Relaxed point defects in BiYW2N6 (R3)

Each is one defect in a periodic cell, named by the atoms that it adds and removes. Nearby atoms may have rearranged, and its site needn't be the most stable one. Unless it was free, the lattice is the bulk crystal's, which may come from another functional.

N in place of one W atom (Bi6N37W11Y6, charge -6, atomic moments summing to 0.8 μB), loosely relaxed in r2SCAN:
60
Lattice="5.5918 -6.4568 -4.6724 -2.7959 8.071 -4.6724 5.5918 6.4568 4.6724" pbc="T T T"
N 3.39 0.001 -7.726
N 3.483 2.876 -7.544
W 2.802 1.741 -6.132
N 4.425 1.138 -5.312
N 1.613 5.893 -5.302
N 5.228 -1.652 -5.244
N 4.399 5.381 -5.231
N 7.238 6.028 -5.217
N 2.402 3.203 -5.102
Bi 5.539 3.278 -4.754
W 8.425 4.869 -3.857
W 5.631 0.001 -3.806
W 2.698 4.921 -3.801
N 0.162 8.534 -3.403
N 3.336 -3.232 -3.073
N 0.558 1.652 -3.062
N 3.892 9.354 -3.096
N 3.974 -0.413 -3.018
N 6.046 1.685 -3.006
N 4.033 3.679 -3.008
N 6.788 4.489 -3.009
N 3.219 6.565 -2.98
N 6.767 -1.211 -2.946
N 1.195 4.501 -2.862
N 6.608 8.434 -2.884
N 1.18 8.475 -2.728
Y 8.348 1.631 -2.54
Y 5.624 -3.157 -2.399
Y 2.86 1.63 -2.432
Y 5.534 6.43 -2.437
Y 0.046 6.452 -2.275
W 2.787 -1.754 -1.598
W 2.663 8.056 -1.558
W 8.515 -1.688 -1.484
W -0.067 3.218 -1.492
W 5.572 3.261 -1.489
N 2.362 -0.092 -0.977
N 1.563 2.683 -0.763
N 7.148 6.855 -0.751
N 7.909 0.153 -0.732
N 9.925 2.019 -0.681
N 4.498 2.057 -0.669
N 7.242 2.862 -0.742
N 4.34 11.717 -0.733
N 5.1 4.88 -0.626
N 4.436 7.585 -0.632
N 2.44 9.748 -0.615
N 1.646 6.89 -0.462
Bi 5.74 0.064 -0.218
Bi 8.306 4.907 -0.179
Bi 5.489 9.519 -0.166
Bi 0.348 0.208 -0.057
Bi 2.738 4.527 -0.062
W 8.426 1.55 0.81
W 5.528 6.474 0.82
N 6.765 5.128 1.509
N 4.065 10.06 1.643
N 3.347 3.539 1.787
N 4.023 6.174 1.808
Y 5.538 3.196 2.146

Y in place of one N atom (Bi6N35W12Y7, charge +6), loosely relaxed in r2SCAN:
60
Lattice="5.5918 -6.4568 -4.6724 -2.7959 8.071 -4.6724 5.5918 6.4568 4.6724" pbc="T T T"
N 4.074 2.721 -7.66
N 3.035 0.012 -7.383
W 2.741 1.629 -6.006
N 4.11 5.419 -5.565
N 7.093 5.493 -5.393
N 5.214 -1.444 -5.339
N 2.346 3.377 -5.285
N 4.274 1.196 -5.06
N 4.543 -4.186 -4.994
Bi 5.061 3.592 -4.998
N 1.416 6.131 -4.977
Bi 5.636 -6.236 -4.652
Y 7.495 2.342 -4.326
W 2.586 4.703 -3.871
W 8.402 5.129 -3.905
W 5.646 -0.155 -3.807
N 6.594 4.256 -3.168
N 6.916 -1.302 -3.085
N 3.559 6.348 -3.128
N 1.412 8.504 -3.082
N 3.885 3.638 -3
N 1.013 4.435 -2.954
N 3.157 -3.135 -2.825
N 4.13 -0.512 -2.762
N 6.335 1.4 -2.816
N 0.21 1.701 -2.829
N 6.804 8.602 -2.84
Y 5.533 -3.332 -2.69
Y 2.801 1.53 -2.581
N 3.935 9.396 -2.635
Y -0.064 6.62 -2.503
Y 5.829 6.381 -2.431
W 2.99 7.664 -2.056
Y 8.866 1.482 -1.966
W 8.419 -1.631 -1.531
W 5.735 3.231 -1.549
W 2.788 -1.526 -1.371
W 0.17 3.338 -1.405
N 1.572 6.962 -0.902
N 4.362 2.012 -0.815
N 2.338 0.129 -0.664
N 4.336 7.563 -0.688
Bi 5.561 0.07 -0.608
N 1.679 2.832 -0.603
N 5.357 4.781 -0.617
N 4.2 11.85 -0.584
N 8.229 -0.137 -0.462
N 7.244 2.684 -0.5
N 7.083 7.054 -0.469
Bi 2.897 4.919 -0.175
Bi 5.343 9.671 -0.184
Bi 8.359 4.784 -0.049
W 2.993 1.632 0.786
W 5.585 6.557 0.905
W 8.305 1.665 1.088
N 3.623 9.94 1.362
N 3.338 3.239 1.576
N 6.868 5.426 1.691
N 3.959 5.937 1.702
Y 5.644 3.458 1.982

Y in place of one W atom (Bi6N36W11Y7, charge -3), loosely relaxed in r2SCAN:
60
Lattice="5.5918 -6.4568 -4.6724 -2.7959 8.071 -4.6724 5.5918 6.4568 4.6724" pbc="T T T"
N 3.257 -0.019 -7.648
N 3.606 2.801 -7.626
W 2.818 1.679 -6.128
N 5.231 -1.571 -5.263
N 4.39 1.135 -5.283
N 4.337 5.332 -5.304
N 1.57 5.939 -5.293
N 2.38 3.23 -5.208
N 7.165 5.921 -5.215
Bi 5.61 3.21 -4.723
W 5.603 -0.048 -3.777
W 2.804 4.842 -3.774
W 8.409 4.836 -3.799
N 3.229 -3.189 -3.015
N 3.956 -0.412 -2.951
N 0.495 1.68 -3.03
N 6.106 1.66 -3.043
N 4.003 3.576 -3
N 6.754 4.406 -2.982
N 1.159 4.497 -2.969
N 1.364 8.15 -2.962
N 3.884 9.339 -3.022
N 6.752 -1.197 -2.925
N 3.38 6.399 -2.942
N 6.646 8.481 -2.893
Y 2.798 1.589 -2.548
Y 8.381 1.638 -2.453
Y 5.515 -3.216 -2.431
Y -0.011 6.423 -2.418
Y 5.65 6.438 -2.435
W 2.762 -1.68 -1.494
W 8.432 -1.677 -1.455
W 5.611 3.206 -1.491
W 0.002 3.271 -1.478
W 2.693 8.046 -1.488
N 2.278 -0.034 -0.769
N 1.664 2.828 -0.791
N 8.051 0.086 -0.653
N 4.486 1.968 -0.738
N 7.244 2.792 -0.685
N 7.166 6.904 -0.665
N 4.449 7.56 -0.693
N 10.014 2.116 -0.599
N 5.167 4.819 -0.629
N 2.429 9.687 -0.619
N 4.325 11.756 -0.627
N 1.565 6.945 -0.549
Bi 5.57 -0.056 -0.099
Bi 0.018 0.1 -0.079
Bi 2.871 4.788 -0.096
Bi 8.334 4.847 -0.099
Bi 5.553 9.596 -0.143
W 8.336 1.54 0.839
Y 2.803 1.598 0.83
W 5.55 6.505 0.826
N 6.763 5.231 1.596
N 3.398 3.549 1.711
N 3.981 6.167 1.735
N 4.036 10.083 1.69
Y 5.617 3.274 2.213

Bi in place of one N atom (Bi7N35W12Y6, charge +2), loosely relaxed in r2SCAN:
60
Lattice="5.5918 -6.4568 -4.6724 -2.7959 8.071 -4.6724 5.5918 6.4568 4.6724" pbc="T T T"
N 3.335 0.259 -7.585
N 4.091 2.97 -7.438
W 2.652 1.576 -6.161
N 4.338 5.218 -5.454
N 1.596 5.898 -5.324
N 5.277 -1.643 -5.15
N 4.352 1.132 -5.203
N 2.34 3.215 -5.197
Bi 5.205 3.148 -5.005
N 7.013 6.103 -4.932
W 2.55 4.866 -4.013
W 5.61 0.013 -3.727
W 8.472 4.942 -3.477
N 0.435 1.71 -3.057
N 4.051 3.565 -3.091
N 3.366 6.414 -3.141
N 6.842 -1.163 -2.96
N 1.231 8.44 -2.988
N 6.885 8.532 -2.999
N 3.174 -3.172 -2.946
N 6.122 1.673 -2.92
N 1.178 4.485 -2.885
N 4.005 9.168 -2.902
N 4.059 -0.398 -2.817
N 6.88 4.437 -2.743
Y 5.521 -3.159 -2.592
Y 5.679 6.441 -2.643
Y 2.744 1.525 -2.522
Y 8.389 1.637 -2.379
Y -0.032 6.506 -2.387
W 5.435 3.215 -1.791
W 2.896 7.581 -1.657
W 2.632 -1.65 -1.468
W 8.415 -1.637 -1.439
W 0.023 3.206 -1.409
Bi 2.382 10.13 -1.071
N 1.68 2.631 -0.652
N 4.457 7.472 -0.665
N 7.928 0.031 -0.592
N 4.468 2.088 -0.644
N 10.023 2.073 -0.584
N 7.283 2.77 -0.559
N 5.209 4.82 -0.62
N 1.551 6.939 -0.618
N 7.11 6.927 -0.643
N 2.489 -0.022 -0.543
N 4.3 11.839 -0.461
Bi 5.516 -0.061 -0.271
Bi 2.78 4.7 -0.086
Bi 8.46 4.724 -0.149
Bi 5.599 9.563 -0.118
W 8.293 1.576 0.827
W 2.789 1.585 0.875
W 5.542 6.442 0.859
Y 5.755 3.356 1.135
N 3.378 3.314 1.642
N 6.866 5.38 1.715
N 4.013 6.05 1.817
N 4.057 10.151 1.867
Bi 5.549 6.411 4.562

Bi in place of one N atom (Bi7N35W12Y6, charge +4), loosely relaxed in r2SCAN:
60
Lattice="5.5918 -6.4568 -4.6724 -2.7959 8.071 -4.6724 5.5918 6.4568 4.6724" pbc="T T T"
N 3.99 2.819 -7.681
N 3.125 0.155 -7.571
W 2.713 1.622 -6.076
N 4.216 5.283 -5.516
N 5.225 -1.433 -5.312
N 4.365 1.172 -5.284
N 2.335 3.313 -5.268
N 7.123 5.631 -5.274
N 1.484 6.076 -5.144
Bi 5.269 3.334 -4.998
N 4.582 -4.162 -4.914
W 2.707 4.704 -3.913
W 5.513 -0.009 -3.82
W 8.353 5.027 -3.734
N 3.493 6.428 -3.208
N 1.308 8.44 -3.2
N 5.96 1.673 -3.082
N 6.856 -1.168 -3.047
N 4.034 3.682 -3.04
N 3.153 -3.112 -2.867
N 0.24 1.628 -2.86
N 6.847 4.398 -2.858
N 1.232 4.458 -2.872
N 4.054 -0.418 -2.798
N 6.73 8.593 -2.782
N 3.908 9.45 -2.697
Y 5.529 -3.222 -2.638
Y -0.064 6.52 -2.56
Y 2.711 1.591 -2.522
Y 5.715 6.455 -2.485
W 2.847 7.794 -2.21
Y 8.953 1.403 -1.845
W 5.631 3.216 -1.51
W 8.398 -1.663 -1.438
W 2.707 -1.633 -1.416
W 0.031 3.41 -1.422
N 1.649 6.881 -0.942
N 4.334 2.011 -0.775
N 2.267 0.068 -0.704
N 4.402 7.569 -0.746
Bi 5.496 -0.018 -0.626
N 7.225 2.61 -0.584
N 1.661 2.822 -0.637
N 5.283 4.776 -0.602
N 4.241 11.768 -0.612
N 7.147 6.977 -0.527
N 8.151 -0.15 -0.381
Bi 2.732 4.94 -0.176
Bi 5.455 9.618 -0.18
Bi 8.22 4.73 -0.123
Bi 0.093 0.143 -0.031
Bi 2.349 8.604 0.379
W 2.817 1.722 0.743
W 5.506 6.508 0.854
W 8.309 1.671 1.076
N 6.842 5.329 1.613
N 3.267 3.187 1.684
N 4.05 10.194 1.718
N 4.016 5.859 1.788
Y 5.563 3.458 2.085

Bi in place of one N atom (Bi7N35W12Y6, charge +6), loosely relaxed in r2SCAN:
60
Lattice="5.5918 -6.4568 -4.6724 -2.7959 8.071 -4.6724 5.5918 6.4568 4.6724" pbc="T T T"
N 4.095 2.87 -7.667
N 3.312 0.12 -7.414
W 2.591 1.512 -6.059
N 4.078 5.395 -5.585
Bi 4.832 3.331 -5.466
N 5.274 -1.454 -5.322
N 2.342 3.31 -5.317
N 7.065 5.705 -5.14
N 4.481 -4.213 -5.048
N 4.122 1.189 -4.942
N 1.37 6.121 -4.918
Bi 5.614 -6.199 -4.671
Bi 7.41 2.667 -4.504
W 5.646 -0.094 -3.869
W 2.672 4.651 -3.916
W 8.422 5.154 -3.752
N 6.966 -1.164 -3.08
N 3.421 6.403 -3.124
N 1.421 8.503 -3.124
N 6.397 1.596 -2.997
N 4.01 3.686 -3.05
N 1.086 4.328 -2.985
N 6.804 8.496 -2.891
N 3.191 -3.181 -2.798
Y 5.539 -3.175 -2.817
N 0.299 1.636 -2.833
N 6.882 4.414 -2.815
N 4.237 -0.532 -2.719
Y 0.096 6.498 -2.699
Y 2.841 1.518 -2.634
Y 5.682 6.369 -2.613
N 3.977 9.382 -2.572
Y 8.717 1.482 -2.053
W 2.976 7.688 -1.941
W 5.682 3.237 -1.521
W 8.419 -1.617 -1.445
W 2.762 -1.54 -1.385
W 0.14 3.333 -1.428
N 4.319 2.006 -0.856
N 1.529 6.961 -0.879
N 2.347 0.113 -0.671
N 4.381 7.459 -0.661
N 5.279 4.724 -0.566
N 7.003 6.863 -0.614
N 4.204 11.813 -0.583
Bi 5.486 -0.031 -0.494
N 1.627 2.857 -0.543
N 8.119 -0.115 -0.437
N 7.182 2.633 -0.434
Bi 5.35 9.687 -0.194
Bi 8.276 4.72 -0.133
Bi 2.866 4.927 -0.13
W 3.033 1.675 0.751
W 5.569 6.543 0.905
W 8.293 1.664 1.079
N 3.772 9.929 1.469
N 6.94 5.379 1.632
N 3.383 3.217 1.677
N 4.044 5.881 1.806
Y 5.66 3.486 2.078

Bi in place of one N atom (Bi7N35W12Y6, charge +3, atomic moments summing to 0.9 μB), loosely relaxed in r2SCAN:
60
Lattice="5.5918 -6.4568 -4.6724 -2.7959 8.071 -4.6724 5.5918 6.4568 4.6724" pbc="T T T"
N 3.343 0.245 -7.554
N 4.118 2.941 -7.413
W 2.639 1.568 -6.157
N 4.302 5.228 -5.429
N 1.561 5.907 -5.271
N 4.354 1.12 -5.19
N 2.319 3.216 -5.205
N 5.283 -1.647 -5.126
Bi 5.206 3.135 -5.084
N 7.034 6.019 -4.968
W 2.525 4.84 -4.022
W 5.624 0.002 -3.742
W 8.501 4.929 -3.417
N 4.029 3.55 -3.121
N 0.419 1.693 -3.039
N 6.16 1.686 -2.963
N 3.368 6.369 -3.047
N 1.3 8.444 -3.023
N 6.903 8.506 -2.997
N 3.217 -3.167 -2.896
N 6.873 -1.144 -2.945
N 1.189 4.458 -2.853
N 4.099 -0.394 -2.785
N 4.033 9.236 -2.814
N 6.891 4.417 -2.719
Y 5.543 -3.16 -2.576
Y 5.673 6.433 -2.609
Y 2.73 1.512 -2.541
Y 8.416 1.631 -2.351
Y -0.007 6.514 -2.416
W 5.42 3.203 -1.91
W 2.877 7.638 -1.747
W 2.595 -1.645 -1.466
W 8.357 -1.605 -1.42
W 0.035 3.201 -1.381
Bi 2.378 10.374 -1.117
N 4.481 2.073 -0.708
N 5.182 4.825 -0.677
N 1.581 6.934 -0.667
N 4.432 7.535 -0.663
N 2.489 -0.027 -0.55
N 1.698 2.61 -0.638
N 7.112 6.914 -0.622
N 7.956 -0.02 -0.529
N 10.046 2.063 -0.541
N 7.339 2.733 -0.535
N 4.296 11.839 -0.415
Bi 5.428 -0.031 -0.326
Bi 8.454 4.73 -0.135
Bi 2.792 4.756 -0.123
Bi 5.563 9.544 -0.126
W 5.522 6.455 0.846
W 2.767 1.617 0.855
W 8.304 1.64 0.883
Y 5.707 3.343 1.009
N 3.355 3.282 1.621
N 6.849 5.347 1.702
N 4 6.035 1.804
N 4.066 10.118 1.903
Bi 5.511 6.374 4.568

Bi in place of one N atom (Bi7N35W12Y6, charge +1, atomic moments summing to 0.9 μB), loosely relaxed in r2SCAN:
60
Lattice="5.5918 -6.4568 -4.6724 -2.7959 8.071 -4.6724 5.5918 6.4568 4.6724" pbc="T T T"
N 3.325 0.274 -7.59
N 4.099 2.991 -7.439
W 2.661 1.56 -6.149
N 4.316 5.276 -5.448
N 1.587 5.904 -5.314
N 4.355 1.063 -5.222
N 2.352 3.209 -5.187
N 5.28 -1.673 -5.132
Bi 5.147 3.161 -5.055
N 7.019 6.122 -4.931
W 2.533 4.856 -4.013
W 5.608 0.039 -3.735
W 8.47 4.954 -3.466
N 0.431 1.728 -3.073
N 3.375 6.391 -3.149
N 6.858 -1.164 -2.994
N 3.999 3.579 -3.022
N 1.226 8.413 -3
N 6.883 8.542 -2.984
N 3.162 -3.157 -2.939
N 6.117 1.678 -2.926
N 1.155 4.486 -2.889
N 3.987 9.112 -2.947
N 4.08 -0.394 -2.798
N 6.863 4.432 -2.757
Y 5.69 6.456 -2.662
Y 5.506 -3.134 -2.601
Y 2.737 1.52 -2.487
Y 8.379 1.635 -2.384
Y -0.04 6.486 -2.393
W 5.409 3.259 -1.792
W 2.904 7.558 -1.669
W 2.635 -1.653 -1.46
W 8.434 -1.668 -1.469
W 0.02 3.197 -1.408
Bi 2.355 10.114 -1.062
N 4.463 7.466 -0.684
N 2.502 0.015 -0.552
N 7.951 0.044 -0.605
N 4.506 2.077 -0.617
N 10.029 2.056 -0.585
N 1.686 2.634 -0.649
N 7.307 2.776 -0.552
N 5.228 4.821 -0.59
N 1.553 6.919 -0.639
N 7.107 6.924 -0.641
N 4.346 11.91 -0.373
Bi 5.532 -0.036 -0.288
Bi 2.766 4.694 -0.094
Bi 8.485 4.711 -0.123
Bi 5.582 9.56 -0.143
W 8.281 1.526 0.787
W 2.81 1.569 0.862
W 5.54 6.435 0.856
Y 5.777 3.325 1.158
N 3.396 3.329 1.645
N 6.853 5.392 1.736
N 4.009 6.069 1.806
N 4.04 10.164 1.89
Bi 5.571 6.413 4.562

Bi in place of one N atom (Bi7N35W12Y6, charge +5, atomic moments summing to 0.9 μB), loosely relaxed in r2SCAN:
60
Lattice="5.5918 -6.4568 -4.6724 -2.7959 8.071 -4.6724 5.5918 6.4568 4.6724" pbc="T T T"
N 4.034 2.812 -7.665
N 3.164 0.146 -7.526
W 2.692 1.611 -6.065
N 4.161 5.334 -5.572
N 5.22 -1.453 -5.303
N 2.334 3.311 -5.258
N 4.324 1.171 -5.207
N 7.088 5.644 -5.249
Bi 5.089 3.391 -5.136
N 4.508 -4.193 -4.984
N 1.435 6.081 -5.048
W 2.668 4.703 -3.912
W 5.543 -0.072 -3.814
W 8.403 5.053 -3.722
N 3.531 6.413 -3.199
N 6.867 -1.197 -3.07
N 4.039 3.665 -3.072
N 1.375 8.454 -3.145
N 6.129 1.61 -3.01
N 0.255 1.641 -2.875
N 1.212 4.442 -2.858
N 6.875 4.381 -2.858
N 3.171 -3.131 -2.838
N 4.089 -0.442 -2.767
N 6.785 8.573 -2.843
Y 5.545 -3.24 -2.703
N 3.94 9.418 -2.666
Y 2.728 1.586 -2.53
Y 5.783 6.42 -2.531
Y -0.028 6.543 -2.544
W 2.98 7.719 -2.11
Y 8.819 1.48 -1.958
W 8.425 -1.63 -1.462
W 5.635 3.229 -1.518
W 2.708 -1.612 -1.387
W 0.057 3.371 -1.419
N 1.64 6.902 -0.923
N 4.327 2.022 -0.8
N 4.421 7.536 -0.761
N 2.302 0.071 -0.674
Bi 5.475 -0.006 -0.561
N 1.627 2.802 -0.609
N 5.271 4.775 -0.603
N 4.203 11.76 -0.626
N 7.202 2.651 -0.513
N 7.124 6.956 -0.54
N 8.137 -0.112 -0.438
Bi 2.77 4.912 -0.154
Bi 5.404 9.63 -0.178
Bi 8.244 4.743 -0.111
Bi 0.047 0.186 -0.023
Bi 2.084 8.773 0.274
W 2.904 1.657 0.782
W 5.528 6.513 0.866
W 8.315 1.677 1.063
N 6.843 5.348 1.639
N 3.308 3.2 1.653
N 4.024 10.154 1.677
N 3.972 5.914 1.752
Y 5.594 3.434 2.067

Bi in place of one Y atom (Bi7N36W12Y5, charge +2), loosely relaxed in r2SCAN:
60
Lattice="5.5918 -6.4568 -4.6724 -2.7959 8.071 -4.6724 5.5918 6.4568 4.6724" pbc="T T T"
N 3.228 0.034 -7.714
N 3.94 2.822 -7.683
W 2.78 1.636 -6.138
N 4.418 1.137 -5.355
N 5.178 -1.601 -5.256
N 2.412 3.264 -5.305
N 4.386 5.307 -5.322
N 7.222 5.938 -5.327
N 1.632 5.952 -5.327
Bi 5.566 3.208 -4.779
Bi 2.806 -1.577 -4.739
W 5.665 0.013 -3.817
W 8.372 4.824 -3.813
W 2.745 4.86 -3.822
N 3.255 -3.147 -3.012
N 3.948 -0.391 -3.015
N 0.443 1.64 -3.016
N 6.07 1.664 -3.004
N 3.994 3.653 -3
N 6.724 4.423 -2.988
N 1.139 4.472 -2.983
N 3.245 6.492 -3.003
N 1.187 8.479 -2.983
N 3.939 9.277 -2.971
N 6.805 -1.156 -2.941
N 6.774 8.526 -2.924
Y 5.596 -3.223 -2.508
Y 8.386 1.603 -2.472
Y -0.022 6.483 -2.485
Y 5.593 6.461 -2.492
Bi 2.761 1.613 -2.394
W 2.811 -1.705 -1.487
W -0.093 3.244 -1.475
W 5.627 3.236 -1.48
W 2.796 8.04 -1.461
W 8.409 -1.619 -1.446
N 2.399 0.027 -0.676
N 7.203 2.741 -0.65
N 1.616 2.765 -0.702
N 4.41 7.573 -0.655
N 8.022 0.028 -0.578
N 4.378 2.092 -0.643
N 9.954 2.108 -0.586
N 5.208 4.879 -0.623
N 1.556 6.906 -0.623
N 7.183 6.926 -0.626
N 2.406 9.687 -0.62
N 4.393 11.77 -0.587
Bi 2.827 4.781 -0.168
Bi 0.086 -0.008 -0.134
Bi 5.59 0.015 -0.121
Bi 5.611 9.633 -0.091
W 2.799 1.598 0.864
W 8.38 1.565 0.876
W 5.561 6.378 0.854
N 3.251 3.257 1.658
N 6.763 5.237 1.707
N 3.945 6.048 1.716
N 3.992 10.084 1.718
Y 5.572 3.194 2.204

Bi in place of one Y atom (Bi7N36W12Y5, charge +1, atomic moments summing to 0.7 μB), loosely relaxed in r2SCAN:
60
Lattice="5.5918 -6.4568 -4.6724 -2.7959 8.071 -4.6724 5.5918 6.4568 4.6724" pbc="T T T"
N 3.243 0.047 -7.716
N 3.932 2.832 -7.675
W 2.788 1.622 -6.136
N 5.187 -1.604 -5.274
N 4.416 1.124 -5.35
N 2.418 3.263 -5.305
N 4.375 5.324 -5.326
N 1.623 5.95 -5.321
N 7.22 5.951 -5.335
Bi 5.574 3.207 -4.781
W 5.649 0.001 -3.815
W 8.375 4.822 -3.808
W 2.771 4.85 -3.817
N 3.247 -3.169 -3.01
N 6.812 -1.181 -2.972
N 3.971 -0.438 -3.013
N 0.408 1.645 -3.019
N 6.068 1.657 -3.005
N 4.03 3.699 -2.989
N 6.746 4.431 -2.978
N 1.155 4.458 -2.979
N 3.251 6.51 -3.019
N 1.176 8.476 -2.978
N 3.923 9.284 -2.983
N 6.762 8.513 -2.928
Y 5.587 -3.217 -2.502
Y 8.39 1.616 -2.466
Y 5.58 6.446 -2.483
Y -0.014 6.461 -2.484
Bi 2.751 1.604 -2.413
W 2.809 -1.688 -1.478
W 8.4 -1.616 -1.455
W -0.066 3.228 -1.467
W 5.609 3.232 -1.469
W 2.792 8.052 -1.463
N 2.401 0.023 -0.665
N 7.204 2.743 -0.658
N 1.612 2.751 -0.678
N 4.406 7.571 -0.663
N 8.012 0.032 -0.594
N 4.378 2.105 -0.621
N 9.95 2.104 -0.593
N 5.206 4.88 -0.616
N 1.559 6.911 -0.634
N 7.173 6.927 -0.636
N 2.412 9.692 -0.613
N 4.39 11.767 -0.606
Bi 2.813 4.795 -0.15
Bi 0.079 -0.016 -0.129
Bi 5.6 0.005 -0.108
Bi 8.402 4.864 -0.075
Bi 5.62 9.639 -0.092
W 2.791 1.602 0.875
W 8.379 1.569 0.876
W 5.557 6.393 0.855
N 3.257 3.258 1.662
N 6.764 5.245 1.703
N 3.936 6.049 1.706
N 3.997 10.107 1.718
Y 5.58 3.212 2.201

Bi in place of one W atom (Bi7N36W11Y6, charge -3), loosely relaxed in r2SCAN:
60
Lattice="5.5918 -6.4568 -4.6724 -2.7959 8.071 -4.6724 5.5918 6.4568 4.6724" pbc="T T T"
N 3.22 -0.02 -7.627
N 3.541 2.813 -7.645
W 2.791 1.682 -6.123
N 4.347 5.299 -5.36
N 5.219 -1.571 -5.273
N 4.396 1.153 -5.31
N 1.577 5.939 -5.292
N 2.36 3.229 -5.195
N 7.162 5.925 -5.202
Bi 5.596 3.209 -4.73
W 5.609 -0.045 -3.786
W 2.813 4.842 -3.777
W 8.397 4.842 -3.795
N 3.191 -3.185 -3.005
N 6.758 -1.212 -2.951
N 3.961 -0.419 -2.955
N 6.101 1.643 -3.033
N 0.488 1.697 -3.029
N 4.017 3.566 -3.015
N 6.754 4.383 -2.978
N 3.424 6.397 -2.967
N 1.4 8.052 -2.997
N 3.872 9.322 -3.024
N 1.2 4.509 -2.926
N 6.634 8.483 -2.872
Y 2.795 1.587 -2.572
Y 5.49 -3.193 -2.441
Y 8.369 1.659 -2.447
Y -0.043 6.403 -2.417
Y 5.671 6.429 -2.424
W 2.763 -1.666 -1.485
W 8.447 -1.667 -1.468
W 5.604 3.204 -1.493
W -0.003 3.269 -1.484
W 2.709 8.038 -1.5
N 2.244 -0.011 -0.8
N 4.481 1.938 -0.776
N 1.668 2.835 -0.792
N 7.234 2.788 -0.675
N 4.461 7.558 -0.702
N 2.429 9.696 -0.656
N 8.06 0.086 -0.649
N 10.008 2.121 -0.588
N 5.176 4.826 -0.63
N 7.176 6.907 -0.624
N 4.333 11.779 -0.598
N 1.576 6.947 -0.547
Bi 5.582 -0.088 -0.133
Bi -0.007 0.112 -0.107
Bi 2.878 4.818 -0.13
Bi 8.33 4.839 -0.089
Bi 5.54 9.593 -0.146
W 8.32 1.532 0.847
W 5.543 6.514 0.836
Bi 2.814 1.614 0.88
N 6.752 5.25 1.617
N 3.477 3.632 1.687
N 3.964 6.2 1.735
N 4.037 10.095 1.695
Y 5.66 3.269 2.231

Bi in place of one W atom (Bi7N36W11Y6, charge -1), loosely relaxed in r2SCAN:
60
Lattice="5.5918 -6.4568 -4.6724 -2.7959 8.071 -4.6724 5.5918 6.4568 4.6724" pbc="T T T"
N 3.641 2.839 -7.684
N 3.237 -0.005 -7.645
W 2.797 1.664 -6.119
N 5.215 -1.577 -5.271
N 4.393 1.151 -5.311
N 4.337 5.323 -5.343
N 1.56 5.946 -5.296
N 7.172 5.891 -5.25
N 2.379 3.242 -5.22
Bi 5.614 3.216 -4.716
W 5.611 -0.038 -3.794
W 2.793 4.819 -3.784
W 8.384 4.842 -3.791
N 3.205 -3.178 -3.002
N 6.78 -1.184 -2.954
N 3.962 -0.413 -2.965
N 0.459 1.67 -3.005
N 6.094 1.665 -3.036
N 3.997 3.606 -2.981
N 6.737 4.414 -2.969
N 1.165 4.466 -2.959
N 3.325 6.443 -2.992
N 1.319 8.184 -3.036
N 3.919 9.307 -2.999
N 6.713 8.493 -2.91
Y 2.79 1.594 -2.559
Y 5.506 -3.169 -2.458
Y 8.382 1.601 -2.465
Y -0.032 6.392 -2.441
Y 5.616 6.457 -2.444
W 2.765 -1.656 -1.47
W 8.422 -1.661 -1.456
W -0.016 3.246 -1.47
W 5.619 3.206 -1.473
W 2.732 8.057 -1.479
N 2.277 0.016 -0.727
N 4.448 1.975 -0.704
N 1.668 2.821 -0.738
N 7.239 2.756 -0.669
N 4.427 7.548 -0.683
N 8.085 0.049 -0.637
N 10.001 2.125 -0.583
N 5.211 4.822 -0.616
N 7.163 6.928 -0.624
N 1.555 6.963 -0.584
N 2.426 9.691 -0.639
N 4.343 11.778 -0.6
Bi 5.592 -0.072 -0.124
Bi 2.871 4.83 -0.147
Bi 8.366 4.851 -0.1
Bi 5.561 9.611 -0.117
Bi 2.795 1.608 0.826
W 5.571 6.473 0.848
W 8.349 1.568 0.862
N 3.426 3.501 1.626
N 6.782 5.259 1.649
N 3.967 6.088 1.712
N 4.012 10.085 1.7
Y 5.664 3.265 2.213
Bi 5.572 6.51 4.57

Bi in place of one W atom (Bi7N36W11Y6, charge -2, atomic moments summing to 0.8 μB), loosely relaxed in r2SCAN:
60
Lattice="5.5918 -6.4568 -4.6724 -2.7959 8.071 -4.6724 5.5918 6.4568 4.6724" pbc="T T T"
N 3.579 2.825 -7.665
N 3.225 -0.012 -7.635
W 2.792 1.674 -6.119
N 4.351 5.312 -5.357
N 5.216 -1.575 -5.269
N 4.397 1.152 -5.313
N 1.57 5.938 -5.286
N 2.372 3.234 -5.201
N 7.171 5.911 -5.224
Bi 5.596 3.209 -4.719
W 5.606 -0.044 -3.787
W 2.796 4.834 -3.779
W 8.391 4.847 -3.796
N 3.197 -3.18 -3.002
N 6.769 -1.201 -2.954
N 3.963 -0.418 -2.952
N 0.476 1.686 -3.019
N 6.094 1.651 -3.033
N 4.011 3.584 -3.002
N 6.752 4.395 -2.972
N 3.383 6.423 -2.984
N 1.363 8.109 -3.014
N 3.894 9.315 -3.019
N 1.198 4.494 -2.919
N 6.672 8.493 -2.882
Y 2.792 1.59 -2.556
Y 8.369 1.638 -2.455
Y 5.495 -3.181 -2.449
Y -0.042 6.396 -2.424
Y 5.647 6.441 -2.438
W 2.767 -1.668 -1.478
W 8.439 -1.666 -1.464
W 5.605 3.208 -1.484
W -0.013 3.26 -1.477
W 2.716 8.046 -1.493
N 2.259 -0.002 -0.765
N 1.665 2.826 -0.765
N 4.465 1.957 -0.734
N 7.233 2.778 -0.673
N 4.452 7.556 -0.696
N 2.428 9.69 -0.654
N 8.073 0.071 -0.642
N 10.001 2.123 -0.585
N 5.188 4.826 -0.626
N 7.171 6.917 -0.627
N 1.571 6.951 -0.564
N 4.335 11.778 -0.603
Bi 5.595 -0.076 -0.13
Bi -0.004 0.087 -0.116
Bi 2.864 4.819 -0.146
Bi 8.337 4.84 -0.091
Bi 5.539 9.585 -0.141
W 5.549 6.497 0.84
W 8.339 1.545 0.85
Bi 2.805 1.611 0.867
N 6.764 5.255 1.625
N 3.46 3.577 1.658
N 3.964 6.154 1.728
N 4.034 10.091 1.69
Y 5.671 3.266 2.215
